Relaxed structures from a DFT study of these cases:
- a 2-atom Cu cluster on α-cristobalite SiO2(101) with 4.9 Cl per nm²
- a single Cu adatom on α-cristobalite SiO2(101) with 4.9 Cl per nm²
- a 3-atom Cu cluster on α-cristobalite SiO2(101) with 4.9 Cl per nm²
- a 4-atom Cu cluster on α-cristobalite SiO2(101) with 4.9 Cl per nm²
- a 5-atom Cu cluster on α-cristobalite SiO2(101) with 4.9 Cl per nm²
- a 6-atom Cu cluster on α-cristobalite SiO2(101) with 4.9 Cl per nm²

They can include metastable forms and reference structures, such as a clean host or a free molecule. Learned potentials proposed many of the starting structures, and made any amorphous part.

A slab (Cl8Cu5H8O56Si32, net moment 1 μB), relaxed in r2SCAN+rVV10 with the first 40 atoms held:
109
Lattice="12.8567 0 0 -2.0524 12.6918 0 0 0 27.2" pbc="T T F"
H 7.08 2.814 2
H 3.353 5.987 2
H -0.375 9.16 2
H 8.755 12.333 2
H 1.73 0.184 2.474
H 10.859 3.357 2.474
H 7.132 6.53 2.474
H 3.405 9.703 2.474
O 5.86 1.102 3.332
O 2.133 4.275 3.332
O 11.262 7.448 3.332
O 7.535 10.621 3.332
Si 6.589 2.542 3.355
Si 2.862 5.715 3.355
Si -0.866 8.888 3.355
Si 8.264 12.061 3.355
Si 2.254 0.294 3.843
O 9.267 0.518 3.774
Si 11.383 3.467 3.843
O 5.539 3.691 3.774
Si 7.656 6.64 3.843
O 1.812 6.864 3.774
Si 3.929 9.813 3.843
O 10.941 10.037 3.774
O 0 2.816 3.898
O 9.129 5.989 3.898
O 5.402 9.162 3.898
O 1.675 12.335 3.898
Si 5.232 0.017 4.345
O 2.383 1.84 4.29
Si 1.505 3.19 4.345
O 11.512 5.013 4.29
Si 10.634 6.363 4.345
O 7.785 8.186 4.29
Si 6.907 9.536 4.345
O 4.058 11.359 4.29
O 7.806 2.578 4.414
O 4.078 5.75 4.414
O 0.351 8.923 4.414
O 9.48 12.096 4.414
Si 9.103 1.718 4.843
Si 5.376 4.892 4.841
Si 1.652 8.066 4.843
Si 10.778 11.238 4.842
O 10.406 2.674 4.865
O 6.68 5.846 4.866
O 2.953 9.023 4.864
O -0.776 12.194 4.865
O 5.252 0.642 5.837
O 1.524 3.819 5.838
O 10.661 6.989 5.837
O 6.942 10.162 5.837
O 8.906 1.105 6.32
O 5.169 4.288 6.32
O 1.483 7.46 6.325
O 10.579 10.627 6.319
Si 4.761 0.361 7.349
O 0.3 2.081 7.345
Si 1.028 3.52 7.343
O 9.41 5.265 7.34
Si 10.132 6.706 7.334
Si 6.442 9.885 7.346
O 5.719 8.437 7.353
O 1.987 11.611 7.377
O 11.036 0.589 7.804
Si 9.564 1.252 7.789
O 3.705 1.495 7.803
O 7.311 3.754 7.778
Si 5.84 4.416 7.783
O -0.032 4.65 7.81
Si 2.113 7.619 7.808
O 9.096 7.857 7.777
O -0.14 10.114 7.791
Si -1.615 10.771 7.786
O 5.393 11.026 7.791
O 3.591 6.966 7.856
O 9.716 2.81 8.189
O 5.99 5.97 8.205
O 2.258 9.168 8.222
O -1.472 12.324 8.202
Si 12.526 0.953 8.309
Si 8.793 4.124 8.299
Si 5.098 7.3 8.308
Si 1.338 10.485 8.331
O 6.017 0.429 8.359
O 2.273 3.572 8.366
O 11.367 6.742 8.373
O 7.682 9.939 8.378
O 8.61 0.486 8.833
Si 3.566 2.735 8.832
O 4.902 3.624 8.818
Si -0.187 5.908 8.805
O 1.107 6.845 8.792
Si 8.967 9.076 8.837
O 10.288 9.996 8.822
Si 5.238 12.253 8.838
Cl 12.489 1.613 10.22
Cl 8.734 4.761 10.214
Cl 5.211 8.038 10.223
Cl 1.254 11.124 10.242
Cl 3.34 2.041 10.733
Cl -0.483 5.268 10.736
Cl 8.737 8.398 10.717
Cl 4.954 11.587 10.714
Cu 3.659 6.768 11.271
Cu 1.552 5.939 11.537
Cu 3.412 4.428 11.579
Cu 2.084 7.965 12.633
Cu 3.026 5.918 13.39

A slab (Cl8Cu5H8O56Si32, net moment 1 μB), relaxed in r2SCAN+rVV10 with the first 40 atoms held:
109
Lattice="12.8567 0 0 -2.0524 12.6918 0 0 0 27.2" pbc="T T F"
H 7.08 2.814 2
H 3.353 5.987 2
H -0.375 9.16 2
H 8.755 12.333 2
H 1.73 0.184 2.474
H 10.859 3.357 2.474
H 7.132 6.53 2.474
H 3.405 9.703 2.474
O 5.86 1.102 3.332
O 2.133 4.275 3.332
O 11.262 7.448 3.332
O 7.535 10.621 3.332
Si 6.589 2.542 3.355
Si 2.862 5.715 3.355
Si -0.866 8.888 3.355
Si 8.264 12.061 3.355
Si 2.254 0.294 3.843
O 9.267 0.518 3.774
Si 11.383 3.467 3.843
O 5.539 3.691 3.774
Si 7.656 6.64 3.843
O 1.812 6.864 3.774
Si 3.929 9.813 3.843
O 10.941 10.037 3.774
O 0 2.816 3.898
O 9.129 5.989 3.898
O 5.402 9.162 3.898
O 1.675 12.335 3.898
Si 5.232 0.017 4.345
O 2.383 1.84 4.29
Si 1.505 3.19 4.345
O 11.512 5.013 4.29
Si 10.634 6.363 4.345
O 7.785 8.186 4.29
Si 6.907 9.536 4.345
O 4.058 11.359 4.29
O 7.806 2.578 4.414
O 4.078 5.75 4.414
O 0.351 8.923 4.414
O 9.48 12.096 4.414
Si 9.105 1.72 4.843
Si 5.376 4.892 4.843
Si 1.649 8.064 4.843
Si 10.779 11.239 4.843
O 10.407 2.677 4.865
O 6.679 5.848 4.865
O 2.952 9.02 4.865
O -0.773 12.192 4.864
O 5.262 0.637 5.839
O 1.54 3.833 5.83
O 10.653 6.985 5.838
O 6.93 10.163 5.837
O 8.924 1.11 6.324
O 5.177 4.28 6.32
O 1.449 7.452 6.32
O 10.581 10.642 6.325
Si 4.753 0.358 7.344
O 0.326 2.074 7.296
Si 1.036 3.527 7.333
Si 10.165 6.696 7.348
O 5.707 8.425 7.35
Si 6.429 9.865 7.341
O 9.439 5.256 7.377
O 1.989 11.604 7.37
O 11.053 0.607 7.829
Si 9.579 1.26 7.797
O 3.709 1.5 7.788
O 7.308 3.763 7.799
Si 5.833 4.421 7.79
O -0.02 4.656 7.801
O 3.582 6.933 7.798
Si 2.106 7.591 7.789
O 9.104 7.827 7.805
O -0.139 10.119 7.795
Si -1.611 10.781 7.792
O 5.375 10.998 7.804
O 9.706 2.808 8.22
O 5.981 5.974 8.207
O 2.254 9.143 8.207
O -1.471 12.328 8.227
Si 12.552 0.978 8.302
Si 8.791 4.126 8.327
Si 5.069 7.295 8.308
Si 1.347 10.469 8.318
O 6 0.413 8.372
O 2.276 3.58 8.364
O 11.418 6.762 8.36
O 7.676 9.919 8.365
O 8.604 0.473 8.809
Si 3.559 2.725 8.838
O 4.878 3.65 8.828
Si -0.165 5.891 8.839
O 1.159 6.81 8.827
Si 8.97 9.078 8.816
O 10.3 9.97 8.811
Si 5.236 12.252 8.809
Cl -0.277 1.759 10.165
Cl 8.718 4.761 10.244
Cl 5.027 7.953 10.22
Cl 1.293 11.1 10.238
Cl 3.308 2.051 10.717
Cl -0.45 5.256 10.726
Cl 8.726 8.381 10.725
Cl 4.976 11.607 10.732
Cu 9.025 10.611 11.533
Cu 7.184 12.194 11.491
Cu 11.377 0.143 12.073
Cu -1.743 11.4 12.242
Cu 9.658 1.652 12.317

A slab (Cl8Cu5H8O56Si32, net moment 1 μB), relaxed in r2SCAN+rVV10 with the first 40 atoms held:
109
Lattice="12.8567 0 0 -2.0524 12.6918 0 0 0 27.2" pbc="T T F"
H 7.08 2.814 2
H 3.353 5.987 2
H -0.375 9.16 2
H 8.755 12.333 2
H 1.73 0.184 2.474
H 10.859 3.357 2.474
H 7.132 6.53 2.474
H 3.405 9.703 2.474
O 5.86 1.102 3.332
O 2.133 4.275 3.332
O 11.262 7.448 3.332
O 7.535 10.621 3.332
Si 6.589 2.542 3.355
Si 2.862 5.715 3.355
Si -0.866 8.888 3.355
Si 8.264 12.061 3.355
Si 2.254 0.294 3.843
O 9.267 0.518 3.774
Si 11.383 3.467 3.843
O 5.539 3.691 3.774
Si 7.656 6.64 3.843
O 1.812 6.864 3.774
Si 3.929 9.813 3.843
O 10.941 10.037 3.774
O 0 2.816 3.898
O 9.129 5.989 3.898
O 5.402 9.162 3.898
O 1.675 12.335 3.898
Si 5.232 0.017 4.345
O 2.383 1.84 4.29
Si 1.505 3.19 4.345
O 11.512 5.013 4.29
Si 10.634 6.363 4.345
O 7.785 8.186 4.29
Si 6.907 9.536 4.345
O 4.058 11.359 4.29
O 7.806 2.578 4.414
O 4.078 5.75 4.414
O 0.351 8.923 4.414
O 9.48 12.096 4.414
Si 9.105 1.721 4.842
Si 5.378 4.893 4.843
Si 1.649 8.065 4.843
Si 10.778 11.237 4.843
O 10.41 2.673 4.866
O 6.679 5.85 4.865
O 2.953 9.021 4.865
O -0.774 12.193 4.866
O 5.256 0.645 5.837
O 1.535 3.811 5.838
O 10.669 7.006 5.83
O 6.927 10.158 5.838
O 8.906 1.122 6.324
O 5.196 4.284 6.324
O 1.451 7.454 6.32
O 10.579 10.627 6.32
Si 4.755 0.351 7.34
Si 1.025 3.537 7.344
O 9.452 5.254 7.3
Si 10.164 6.705 7.333
Si 6.438 9.874 7.349
O 0.313 2.09 7.375
O 5.709 8.436 7.383
O 1.978 11.603 7.354
O 11.043 0.603 7.796
Si 9.572 1.266 7.791
O 3.703 1.487 7.803
O 7.326 3.781 7.826
Si 5.853 4.435 7.795
O -0.018 4.68 7.787
O 3.58 6.939 7.803
Si 2.105 7.597 7.79
O 9.11 7.836 7.798
O -0.146 10.11 7.801
Si -1.621 10.767 7.79
O 5.381 11.01 7.8
O 9.714 2.813 8.22
O 5.981 5.985 8.215
O 2.255 9.151 8.206
O -1.474 12.32 8.207
Si 12.529 0.953 8.32
Si 8.824 4.154 8.304
Si 5.064 7.301 8.328
Si 1.342 10.471 8.309
O 6 0.406 8.365
O 2.273 3.592 8.371
O 11.404 6.758 8.365
O 7.69 9.94 8.361
O 8.624 0.463 8.814
Si 3.563 2.741 8.807
O 4.879 3.653 8.813
Si -0.168 5.903 8.838
O 1.15 6.83 8.83
Si 8.965 9.069 8.839
O 10.287 9.989 8.829
Si 5.244 12.258 8.813
Cl 12.47 1.58 10.241
Cl 8.841 4.917 10.17
Cl 4.993 7.927 10.248
Cl 1.301 11.127 10.222
Cl 3.3 2.091 10.73
Cl -0.419 5.226 10.716
Cl 8.68 8.43 10.724
Cl 4.999 11.553 10.721
Cu 7.32 1.058 11.549
Cu 5.482 2.647 11.508
Cu 7.598 3.253 12.203
Cu 9.402 1.84 12.293
Cu 5.902 4.794 12.352

A slab (Cl8Cu5H8O56Si32, net moment 1 μB), relaxed in r2SCAN+rVV10 with the first 40 atoms held:
109
Lattice="12.8567 0 0 -2.0524 12.6918 0 0 0 27.2" pbc="T T F"
H 7.08 2.814 2
H 3.353 5.987 2
H -0.375 9.16 2
H 8.755 12.333 2
H 1.73 0.184 2.474
H 10.859 3.357 2.474
H 7.132 6.53 2.474
H 3.405 9.703 2.474
O 5.86 1.102 3.332
O 2.133 4.275 3.332
O 11.262 7.448 3.332
O 7.535 10.621 3.332
Si 6.589 2.542 3.355
Si 2.862 5.715 3.355
Si -0.866 8.888 3.355
Si 8.264 12.061 3.355
Si 2.254 0.294 3.843
O 9.267 0.518 3.774
Si 11.383 3.467 3.843
O 5.539 3.691 3.774
Si 7.656 6.64 3.843
O 1.812 6.864 3.774
Si 3.929 9.813 3.843
O 10.941 10.037 3.774
O 0 2.816 3.898
O 9.129 5.989 3.898
O 5.402 9.162 3.898
O 1.675 12.335 3.898
Si 5.232 0.017 4.345
O 2.383 1.84 4.29
Si 1.505 3.19 4.345
O 11.512 5.013 4.29
Si 10.634 6.363 4.345
O 7.785 8.186 4.29
Si 6.907 9.536 4.345
O 4.058 11.359 4.29
O 7.806 2.578 4.414
O 4.078 5.75 4.414
O 0.351 8.923 4.414
O 9.48 12.096 4.414
Si 9.104 1.72 4.843
Si 5.377 4.892 4.841
Si 1.648 8.064 4.844
Si 10.778 11.237 4.844
O 10.407 2.675 4.865
O 6.68 5.847 4.865
O 2.952 9.02 4.865
O -0.776 12.193 4.864
O 5.257 0.641 5.841
O 1.54 3.818 5.835
O 10.658 6.985 5.839
O 6.933 10.164 5.836
O 8.906 1.124 6.325
O 5.183 4.281 6.32
O 1.449 7.452 6.321
O 10.584 10.62 6.319
Si 4.764 0.341 7.348
Si 1.037 3.534 7.341
O 5.726 8.412 7.344
Si 6.437 9.86 7.34
O 1.97 11.6 7.345
O 0.33 2.086 7.358
O 9.475 5.24 7.372
Si 10.176 6.699 7.351
O 11.065 0.602 7.768
Si 9.582 1.232 7.79
O 3.725 1.484 7.824
O 7.321 3.779 7.792
Si 5.845 4.433 7.785
O -0.01 4.676 7.787
O 3.59 6.935 7.785
Si 2.115 7.594 7.787
O 9.117 7.827 7.81
O -0.143 10.097 7.806
Si -1.615 10.764 7.789
O 5.355 10.967 7.801
O 9.698 2.78 8.249
O 5.995 5.98 8.208
O 2.261 9.148 8.201
O -1.457 12.318 8.195
Si 12.545 0.953 8.31
Si 8.807 4.113 8.308
Si 5.075 7.297 8.307
Si 1.345 10.468 8.309
O 6.012 0.371 8.372
O 2.283 3.588 8.369
O 11.428 6.769 8.366
O 7.684 9.925 8.36
O 8.663 0.372 8.786
Si 3.572 2.74 8.824
O 4.877 3.671 8.819
Si -0.153 5.899 8.84
O 1.17 6.817 8.832
Si 8.966 9.069 8.842
O 10.284 9.994 8.825
Si 5.251 12.219 8.82
Cl 12.479 1.579 10.226
Cl 8.782 4.895 10.213
Cl 5.008 7.936 10.221
Cl 1.316 11.127 10.22
Cl -0.43 5.221 10.714
Cl 8.693 8.431 10.731
Cl 5.038 11.456 10.719
Cl 3.321 2.131 10.754
Cu 7.963 3.051 11.236
Cu 5.671 2.406 11.441
Cu 7.489 0.846 11.537
Cu 9.338 1.744 12.713
Cu 7.122 2.351 13.32

A slab (Cl8Cu5H8O56Si32, net moment 1 μB), relaxed in r2SCAN+rVV10 with the first 40 atoms held:
109
Lattice="12.8567 0 0 -2.0524 12.6918 0 0 0 27.2" pbc="T T F"
H 7.08 2.814 2
H 3.353 5.987 2
H -0.375 9.16 2
H 8.755 12.333 2
H 1.73 0.184 2.474
H 10.859 3.357 2.474
H 7.132 6.53 2.474
H 3.405 9.703 2.474
O 5.86 1.102 3.332
O 2.133 4.275 3.332
O 11.262 7.448 3.332
O 7.535 10.621 3.332
Si 6.589 2.542 3.355
Si 2.862 5.715 3.355
Si -0.866 8.888 3.355
Si 8.264 12.061 3.355
Si 2.254 0.294 3.843
O 9.267 0.518 3.774
Si 11.383 3.467 3.843
O 5.539 3.691 3.774
Si 7.656 6.64 3.843
O 1.812 6.864 3.774
Si 3.929 9.813 3.843
O 10.941 10.037 3.774
O 0 2.816 3.898
O 9.129 5.989 3.898
O 5.402 9.162 3.898
O 1.675 12.335 3.898
Si 5.232 0.017 4.345
O 2.383 1.84 4.29
Si 1.505 3.19 4.345
O 11.512 5.013 4.29
Si 10.634 6.363 4.345
O 7.785 8.186 4.29
Si 6.907 9.536 4.345
O 4.058 11.359 4.29
O 7.806 2.578 4.414
O 4.078 5.75 4.414
O 0.351 8.923 4.414
O 9.48 12.096 4.414
Si 9.103 1.718 4.844
Si 5.376 4.892 4.841
Si 1.653 8.066 4.844
Si 10.778 11.238 4.843
O 10.407 2.675 4.866
O 6.68 5.847 4.867
O 2.954 9.024 4.864
O -0.775 12.194 4.866
O 5.252 0.644 5.837
O 1.524 3.821 5.837
O 10.662 6.99 5.836
O 6.942 10.161 5.837
O 8.906 1.103 6.32
O 5.169 4.287 6.32
O 1.482 7.459 6.325
O 10.579 10.627 6.319
Si 4.763 0.356 7.349
O 0.305 2.076 7.342
Si 1.031 3.516 7.343
O 9.417 5.26 7.337
Si 10.136 6.703 7.334
Si 6.445 9.881 7.347
O 5.727 8.43 7.355
O 1.994 11.604 7.372
O 11.039 0.586 7.802
Si 9.566 1.248 7.789
O 3.703 1.484 7.809
O 7.315 3.752 7.773
Si 5.843 4.411 7.783
O -0.03 4.643 7.818
Si 2.115 7.615 7.807
O 9.097 7.85 7.781
O -0.137 10.112 7.788
Si -1.612 10.767 7.786
O 5.394 11.018 7.796
O 3.594 6.963 7.851
O 9.718 2.805 8.192
O 5.989 5.963 8.211
O 2.259 9.163 8.226
O -1.471 12.32 8.206
Si 12.528 0.95 8.308
Si 8.797 4.122 8.296
Si 5.099 7.295 8.31
Si 1.341 10.482 8.329
O 6.02 0.425 8.359
O 2.279 3.568 8.362
O 11.371 6.738 8.373
O 7.687 9.937 8.378
O 8.614 0.48 8.833
Si 3.569 2.73 8.833
O 4.911 3.61 8.816
Si -0.184 5.904 8.808
O 1.111 6.84 8.793
Si 8.971 9.073 8.838
O 10.293 9.989 8.823
Si 5.241 12.249 8.839
Cl 12.491 1.615 10.217
Cl 8.736 4.763 10.21
Cl 5.204 8.037 10.226
Cl 1.257 11.127 10.238
Cl 3.34 2.041 10.738
Cl -0.481 5.273 10.743
Cl 8.736 8.399 10.719
Cl 4.955 11.588 10.718
Cu 3.669 6.749 11.261
Cu 3.417 4.405 11.526
Cu 1.561 5.921 11.53
Cu 2.106 7.929 12.65
Cu 3.053 5.872 13.362

A slab (Cl8Cu5H8O56Si32, net moment 1 μB), relaxed in PBEsol with the first 40 atoms held:
109
Lattice="12.8567 0 0 -2.0524 12.6918 0 0 0 27.2" pbc="T T F"
H 7.08 2.814 2
H 3.353 5.987 2
H -0.375 9.16 2
H 8.755 12.333 2
H 1.73 0.184 2.474
H 10.859 3.357 2.474
H 7.132 6.53 2.474
H 3.405 9.703 2.474
O 5.86 1.102 3.332
O 2.133 4.275 3.332
O 11.262 7.448 3.332
O 7.535 10.621 3.332
Si 6.589 2.542 3.355
Si 2.862 5.715 3.355
Si -0.866 8.888 3.355
Si 8.264 12.061 3.355
Si 2.254 0.294 3.843
O 9.267 0.518 3.774
Si 11.383 3.467 3.843
O 5.539 3.691 3.774
Si 7.656 6.64 3.843
O 1.812 6.864 3.774
Si 3.929 9.813 3.843
O 10.941 10.037 3.774
O 0 2.816 3.898
O 9.129 5.989 3.898
O 5.402 9.162 3.898
O 1.675 12.335 3.898
Si 5.232 0.017 4.345
O 2.383 1.84 4.29
Si 1.505 3.19 4.345
O 11.512 5.013 4.29
Si 10.634 6.363 4.345
O 7.785 8.186 4.29
Si 6.907 9.536 4.345
O 4.058 11.359 4.29
O 7.806 2.578 4.414
O 4.078 5.75 4.414
O 0.351 8.923 4.414
O 9.48 12.096 4.414
Si 9.108 1.718 4.854
O 10.413 2.677 4.882
Si 5.379 4.891 4.856
O 6.685 5.849 4.882
Si 1.652 8.063 4.856
O 2.959 9.022 4.882
Si 10.782 11.238 4.855
O -0.767 12.194 4.882
O 1.536 3.815 5.847
O 10.654 6.985 5.849
O 6.932 10.159 5.85
O 5.266 0.631 5.853
O 8.917 1.111 6.343
O 5.179 4.287 6.345
O 1.45 7.461 6.345
O 10.581 10.639 6.347
Si 4.759 0.362 7.369
O 0.32 2.082 7.383
Si 1.039 3.533 7.366
O 9.435 5.263 7.408
Si 10.167 6.705 7.371
O 5.707 8.428 7.394
Si 6.435 9.871 7.364
O 1.99 11.605 7.406
O 11.053 0.588 7.843
Si 9.584 1.266 7.817
O 3.711 1.514 7.806
O 7.314 3.752 7.838
Si 5.84 4.428 7.823
O -0.019 4.679 7.808
O 3.585 6.924 7.836
Si 2.111 7.6 7.822
O 9.101 7.842 7.827
O -0.131 10.106 7.827
Si -1.604 10.781 7.82
O 5.377 11.014 7.821
O 9.732 2.817 8.251
O 5.999 5.981 8.258
O 2.273 9.152 8.259
O -1.454 12.328 8.267
O 6.004 0.429 8.413
Si 12.54 0.967 8.372
O 2.287 3.614 8.396
Si 8.798 4.131 8.371
O 11.42 6.785 8.393
Si 5.07 7.3 8.365
O 7.683 9.949 8.396
Si 1.35 10.475 8.372
Si 5.247 12.261 8.846
O 8.615 0.492 8.856
Si 3.562 2.733 8.872
O 4.889 3.659 8.877
Si -0.164 5.9 8.87
O 1.163 6.825 8.876
Si 8.971 9.09 8.854
O 10.311 9.979 8.861
Cl 12.498 1.651 10.279
Cl 8.733 4.748 10.297
Cl 5.018 7.942 10.284
Cl 1.285 11.098 10.296
Cl 3.292 2.06 10.752
Cl -0.448 5.246 10.755
Cl 8.705 8.383 10.767
Cl 5.005 11.608 10.78
Cu 8.96 10.517 11.614
Cu 7.119 12.112 11.613
Cu 11.322 0.037 12.217
Cu 11.016 11.267 12.464
Cu 9.607 1.51 12.584

A slab (Cl8Cu5H8O56Si32, net moment 1 μB), relaxed in rev-vdW-DF2 with the first 40 atoms held:
109
Lattice="12.8567 0 0 -2.0524 12.6918 0 0 0 27.2" pbc="T T F"
H 7.08 2.814 2
H 3.353 5.987 2
H -0.375 9.16 2
H 8.755 12.333 2
H 1.73 0.184 2.474
H 10.859 3.357 2.474
H 7.132 6.53 2.474
H 3.405 9.703 2.474
O 5.86 1.102 3.332
O 2.133 4.275 3.332
O 11.262 7.448 3.332
O 7.535 10.621 3.332
Si 6.589 2.542 3.355
Si 2.862 5.715 3.355
Si -0.866 8.888 3.355
Si 8.264 12.061 3.355
Si 2.254 0.294 3.843
O 9.267 0.518 3.774
Si 11.383 3.467 3.843
O 5.539 3.691 3.774
Si 7.656 6.64 3.843
O 1.812 6.864 3.774
Si 3.929 9.813 3.843
O 10.941 10.037 3.774
O 0 2.816 3.898
O 9.129 5.989 3.898
O 5.402 9.162 3.898
O 1.675 12.335 3.898
Si 5.232 0.017 4.345
O 2.383 1.84 4.29
Si 1.505 3.19 4.345
O 11.512 5.013 4.29
Si 10.634 6.363 4.345
O 7.785 8.186 4.29
Si 6.907 9.536 4.345
O 4.058 11.359 4.29
O 7.806 2.578 4.414
O 4.078 5.75 4.414
O 0.351 8.923 4.414
O 9.48 12.096 4.414
Si 9.105 1.715 4.862
O 10.414 2.676 4.892
Si 5.377 4.887 4.862
O 6.687 5.849 4.891
Si 1.65 8.06 4.862
O 2.96 9.021 4.892
Si 10.779 11.234 4.862
O -0.766 12.193 4.891
O 5.264 0.649 5.849
O 1.54 3.837 5.841
O 10.661 6.993 5.849
O 6.934 10.169 5.85
O 8.905 1.094 6.347
O 5.169 4.268 6.347
O 1.442 7.441 6.347
O 10.572 10.622 6.35
Si 4.746 0.378 7.364
O 0.319 2.088 7.352
Si 1.029 3.549 7.357
O 9.432 5.266 7.405
Si 10.16 6.714 7.367
O 5.703 8.433 7.39
Si 6.424 9.885 7.364
O 1.986 11.612 7.401
O 11.06 0.563 7.827
Si 9.589 1.247 7.818
O 3.685 1.523 7.801
O 7.318 3.725 7.824
Si 5.844 4.411 7.821
O -0.04 4.688 7.806
O 3.591 6.898 7.828
Si 2.117 7.585 7.821
O 9.085 7.858 7.802
O -0.13 10.081 7.823
Si -1.6 10.774 7.821
O 5.355 11.027 7.812
O 9.751 2.807 8.236
O 6.022 5.973 8.237
O 2.297 9.147 8.234
O -1.428 12.33 8.245
Si 12.552 0.966 8.348
O 5.995 0.46 8.408
O 2.271 3.63 8.403
Si 8.804 4.116 8.361
O 11.404 6.802 8.407
Si 5.079 7.286 8.353
O 7.668 9.966 8.41
Si 1.358 10.462 8.358
Si 8.962 9.095 8.847
Si 5.229 12.273 8.847
O 8.619 0.485 8.872
Si 3.547 2.742 8.877
O 4.887 3.656 8.886
Si -0.176 5.909 8.878
O 1.159 6.831 8.886
O 10.3 9.995 8.875
Cl 12.506 1.663 10.246
Cl 8.721 4.724 10.298
Cl 5.019 7.921 10.284
Cl 1.287 11.074 10.295
Cl 3.271 2.053 10.759
Cl -0.462 5.239 10.765
Cl 8.702 8.365 10.754
Cl 4.952 11.603 10.771
Cu 8.978 10.546 11.793
Cu 7.131 12.165 11.768
Cu 11.28 0.01 12.68
Cu 9.594 1.606 12.742
Cu -1.798 11.274 12.694

A slab (Cl8Cu5H8O56Si32, net moment 1 μB), relaxed in PBEsol with the first 40 atoms held:
109
Lattice="12.8567 0 0 -2.0524 12.6918 0 0 0 27.2" pbc="T T F"
H 7.08 2.814 2
H 3.353 5.987 2
H -0.375 9.16 2
H 8.755 12.333 2
H 1.73 0.184 2.474
H 10.859 3.357 2.474
H 7.132 6.53 2.474
H 3.405 9.703 2.474
O 5.86 1.102 3.332
O 2.133 4.275 3.332
O 11.262 7.448 3.332
O 7.535 10.621 3.332
Si 6.589 2.542 3.355
Si 2.862 5.715 3.355
Si -0.866 8.888 3.355
Si 8.264 12.061 3.355
Si 2.254 0.294 3.843
O 9.267 0.518 3.774
Si 11.383 3.467 3.843
O 5.539 3.691 3.774
Si 7.656 6.64 3.843
O 1.812 6.864 3.774
Si 3.929 9.813 3.843
O 10.941 10.037 3.774
O 0 2.816 3.898
O 9.129 5.989 3.898
O 5.402 9.162 3.898
O 1.675 12.335 3.898
Si 5.232 0.017 4.345
O 2.383 1.84 4.29
Si 1.505 3.19 4.345
O 11.512 5.013 4.29
Si 10.634 6.363 4.345
O 7.785 8.186 4.29
Si 6.907 9.536 4.345
O 4.058 11.359 4.29
O 7.806 2.578 4.414
O 4.078 5.75 4.414
O 0.351 8.923 4.414
O 9.48 12.096 4.414
Si 9.108 1.719 4.855
O 10.414 2.678 4.883
Si 5.38 4.892 4.852
O 6.687 5.849 4.883
Si 1.652 8.063 4.856
O 2.959 9.022 4.882
Si 10.781 11.236 4.856
O -0.769 12.195 4.882
O 1.541 3.816 5.847
O 6.931 10.163 5.846
O 5.257 0.634 5.854
O 10.653 6.968 5.855
O 8.908 1.128 6.348
O 5.185 4.288 6.342
O 1.451 7.46 6.346
O 10.586 10.629 6.344
Si 4.77 0.347 7.374
O 0.331 2.089 7.393
Si 1.039 3.541 7.363
Si 10.178 6.706 7.383
O 5.721 8.426 7.387
Si 6.436 9.878 7.364
O 1.97 11.604 7.396
O 9.47 5.249 7.456
O 11.075 0.593 7.8
Si 9.59 1.236 7.819
O 3.725 1.5 7.84
O 7.321 3.769 7.83
Si 5.849 4.447 7.815
O -0.016 4.687 7.805
O 3.595 6.928 7.822
Si 2.119 7.601 7.82
O 9.117 7.848 7.822
O -0.141 10.088 7.847
Si -1.611 10.774 7.823
O 5.352 10.993 7.821
O 6.017 5.995 8.248
O -1.435 12.327 8.247
O 9.718 2.783 8.294
O 2.276 9.154 8.257
O 6.016 0.401 8.408
Si 12.55 0.959 8.361
O 2.283 3.61 8.402
Si 8.801 4.106 8.383
O 11.438 6.8 8.397
Si 5.077 7.307 8.359
O 7.686 9.954 8.39
Si 1.345 10.472 8.369
O 8.682 0.375 8.836
Si 3.574 2.751 8.855
O 4.879 3.695 8.863
Si -0.152 5.907 8.872
O 1.181 6.822 8.88
Si 8.965 9.081 8.872
O 10.287 10.011 8.876
Si 5.253 12.236 8.87
Cl 12.478 1.58 10.281
Cl 8.756 4.835 10.314
Cl 5.007 7.923 10.283
Cl 1.306 11.116 10.288
Cl -0.442 5.231 10.748
Cl 3.32 2.142 10.792
Cl 8.683 8.426 10.758
Cl 5.023 11.41 10.75
Cu 7.918 2.992 11.254
Cu 7.427 0.781 11.511
Cu 5.613 2.347 11.451
Cu 9.265 1.656 12.738
Cu 7.057 2.256 13.328
